Relaxed crystal structures

Y4InN5 (P4/mmm), relaxed in r2SCAN:
{"group": "P4/mmm", "cell": {"a": 3.398, "c": 14.671}, "sites": [["Y", "2g", 0, 0, 0.3276], ["Y", "2h", 0.5, 0.5, 0.1617], ["In", "1a", 0, 0, 0], ["N", "1c", 0.5, 0.5, 0], ["N", "2g", 0, 0, 0.1654], ["N", "2h", 0.5, 0.5, 0.3237]]}

Y4InN5 (P2/m), relaxed in r2SCAN:
{"group": "P2/m", "cell": {"a": 6.064, "b": 3.454, "c": 14.162, "beta": 92.3}, "sites": [["In", "2m", 0.7655, 0, 0.0277], ["N", "2m", 0.1141, 0, 0.1094], ["N", "2n", 0.6378, 0.5, 0.1079], ["Y", "2m", 0.4629, 0, 0.1986], ["Y", "2n", 0.9748, 0.5, 0.2022], ["N", "2m", 0.8137, 0, 0.3015], ["N", "2n", 0.3156, 0.5, 0.3], ["Y", "2m", 0.1571, 0, 0.4014], ["Y", "2n", 0.6564, 0.5, 0.3992], ["N", "1g", 0.5, 0, 0.5], ["N", "1f", 0, 0.5, 0.5]]}

Y4InN5 (P3m1), relaxed in r2SCAN:
{"group": "P3m1", "cell": {"a": 3.474, "c": 113.756}, "sites": [["In", "1c", "2/3", "1/3", 0.0068], ["In", "1a", 0, 0, 0.0325], ["In", "1c", "2/3", "1/3", 0.0581], ["In", "1a", 0, 0, 0.0838], ["In", "1c", "2/3", "1/3", 0.1094], ["In", "1a", 0, 0, 0.1351], ["In", "1c", "2/3", "1/3", 0.1607], ["In", "1b", "1/3", "2/3", 0.1866], ["N", "1a", 0, 0, -0.0026], ["N", "1c", "2/3", "1/3", 0.0253], ["N", "1a", 0, 0, 0.0511], ["N", "1c", "2/3", "1/3", 0.0769], ["N", "1a", 0, 0, 0.1025], ["N", "1c", "2/3", "1/3", 0.1282], ["N", "1a", 0, 0, 0.1538], ["N", "1c", "2/3", "1/3", 0.1795], ["N", "1b", "1/3", "2/3", 0.2051], ["N", "1c", "2/3", "1/3", 0.2284], ["N", "1a", 0, 0, 0.2529], ["N", "1b", "1/3", "2/3", 0.2776], ["N", "1c", "2/3", "1/3", 0.3023], ["N", "1a", 0, 0, 0.3271], ["N", "1b", "1/3", "2/3", 0.3519], ["N", "1c", "2/3", "1/3", 0.3767], ["N", "1a", 0, 0, 0.4015], ["N", "1b", "1/3", "2/3", 0.4263], ["N", "1c", "2/3", "1/3", 0.4511], ["N", "1a", 0, 0, 0.4759], ["N", "1b", "1/3", "2/3", 0.5007], ["N", "1c", "2/3", "1/3", 0.5255], ["N", "1a", 0, 0, 0.5503], ["N", "1b", "1/3", "2/3", 0.5751], ["N", "1c", "2/3", "1/3", 0.6], ["N", "1a", 0, 0, 0.6248], ["N", "1b", "1/3", "2/3", 0.6496], ["N", "1c", "2/3", "1/3", 0.6744], ["N", "1a", 0, 0, 0.6992], ["N", "1b", "1/3", "2/3", 0.724], ["N", "1c", "2/3", "1/3", 0.7488], ["N", "1a", 0, 0, 0.7736], ["N", "1b", "1/3", "2/3", 0.7984], ["N", "1c", "2/3", "1/3", 0.8232], ["N", "1a", 0, 0, 0.848], ["N", "1b", "1/3", "2/3", 0.8728], ["N", "1c", "2/3", "1/3", 0.8977], ["N", "1a", 0, 0, 0.9225], ["N", "1b", "1/3", "2/3", 0.9475], ["N", "1c", "2/3", "1/3", 0.9726], ["Y", "1a", 0, 0, 0.2145], ["Y", "1b", "1/3", "2/3", 0.2398], ["Y", "1c", "2/3", "1/3", 0.2647], ["Y", "1a", 0, 0, 0.2896], ["Y", "1b", "1/3", "2/3", 0.3144], ["Y", "1c", "2/3", "1/3", 0.3392], ["Y", "1a", 0, 0, 0.364], ["Y", "1b", "1/3", "2/3", 0.3888], ["Y", "1c", "2/3", "1/3", 0.4136], ["Y", "1a", 0, 0, 0.4384], ["Y", "1b", "1/3", "2/3", 0.4632], ["Y", "1c", "2/3", "1/3", 0.488], ["Y", "1a", 0, 0, 0.5129], ["Y", "1b", "1/3", "2/3", 0.5377], ["Y", "1c", "2/3", "1/3", 0.5625], ["Y", "1a", 0, 0, 0.5873], ["Y", "1b", "1/3", "2/3", 0.6121], ["Y", "1c", "2/3", "1/3", 0.6369], ["Y", "1a", 0, 0, 0.6617], ["Y", "1b", "1/3", "2/3", 0.6865], ["Y", "1c", "2/3", "1/3", 0.7113], ["Y", "1a", 0, 0, 0.7361], ["Y", "1b", "1/3", "2/3", 0.7609], ["Y", "1c", "2/3", "1/3", 0.7857], ["Y", "1a", 0, 0, 0.8105], ["Y", "1b", "1/3", "2/3", 0.8353], ["Y", "1c", "2/3", "1/3", 0.8601], ["Y", "1a", 0, 0, 0.8849], ["Y", "1b", "1/3", "2/3", 0.9096], ["Y", "1c", "2/3", "1/3", 0.9343], ["Y", "1a", 0, 0, 0.9589], ["Y", "1b", "1/3", "2/3", 0.9835]]}

Y4InN5 (P2/m), relaxed in r2SCAN:
{"group": "P2/m", "cell": {"a": 6.021, "b": 3.466, "c": 42.724, "beta": 92.07}, "sites": [["In", "2m", 0.7753, 0, 0.0163], ["In", "2n", 0.2783, 0.5, 0.0552], ["In", "2n", 0.747, 0.5, 0.0823], ["N", "2m", 0.1323, 0, 0.0323], ["N", "2n", 0.6233, 0.5, 0.0357], ["N", "2m", 0.8943, 0, 0.1067], ["N", "2n", 0.4107, 0.5, 0.1043], ["Y", "2m", 0.5678, 0, 0.1369], ["Y", "2n", 0.0865, 0.5, 0.1354], ["N", "2m", 0.2489, 0, 0.1693], ["N", "2n", 0.7475, 0.5, 0.1697], ["Y", "2m", 0.924, 0, 0.202], ["Y", "2n", 0.425, 0.5, 0.2029], ["N", "2m", 0.5984, 0, 0.2356], ["N", "2n", 0.0993, 0.5, 0.2355], ["Y", "2m", 0.2737, 0, 0.2686], ["Y", "2n", 0.7747, 0.5, 0.2686], ["N", "2m", 0.9491, 0, 0.3016], ["N", "2n", 0.4492, 0.5, 0.3017], ["Y", "2m", 0.6243, 0, 0.3347], ["Y", "2n", 0.1244, 0.5, 0.3347], ["N", "2m", 0.2993, 0, 0.3678], ["N", "2n", 0.7995, 0.5, 0.3678], ["Y", "2m", 0.9745, 0, 0.4008], ["Y", "2n", 0.4746, 0.5, 0.4008], ["N", "2m", 0.6497, 0, 0.4339], ["N", "2n", 0.1497, 0.5, 0.4339], ["Y", "2m", 0.3249, 0, 0.4669], ["Y", "2n", 0.8249, 0.5, 0.4669], ["N", "1c", 0, 0, 0.5], ["N", "1h", 0.5, 0.5, 0.5]]}

Y4InN5 (R-3m), relaxed in r2SCAN+rVV10:
{"group": "R-3m", "cell": {"a": 3.437, "c": 41.413}, "sites": [["In", "3a", 0, 0, 0], ["Y", "6c", 0, 0, 0.2008], ["Y", "6c", 0, 0, 0.3975], ["N", "6c", 0, 0, 0.0984], ["N", "6c", 0, 0, 0.3016], ["N", "3b", 0, 0, 0.5]]}

Y4InN5 (I4/mmm), relaxed in r2SCAN:
{"group": "I4/mmm", "cell": {"a": 3.442, "c": 24.157}, "sites": [["In", "2a", 0, 0, 0], ["N", "2b", 0, 0, 0.5], ["N", "4e", 0, 0, 0.0986], ["Y", "4e", 0, 0, 0.1993], ["N", "4e", 0, 0, 0.3005], ["Y", "4e", 0, 0, 0.4033]]}

Y4InN5 (R-3m), relaxed in r2SCAN:
{"group": "R-3m", "cell": {"a": 3.446, "c": 83.035}, "sites": [["Y", "6c", 0, 0, 0.0512], ["Y", "6c", 0, 0, 0.1495], ["Y", "6c", 0, 0, 0.248], ["Y", "6c", 0, 0, 0.3504], ["In", "6c", 0, 0, 0.4508], ["N", "3a", 0, 0, 0], ["N", "3b", 0, 0, 0.5], ["N", "6c", 0, 0, 0.1015], ["N", "6c", 0, 0, 0.2], ["N", "6c", 0, 0, 0.2992], ["N", "6c", 0, 0, 0.4016]]}
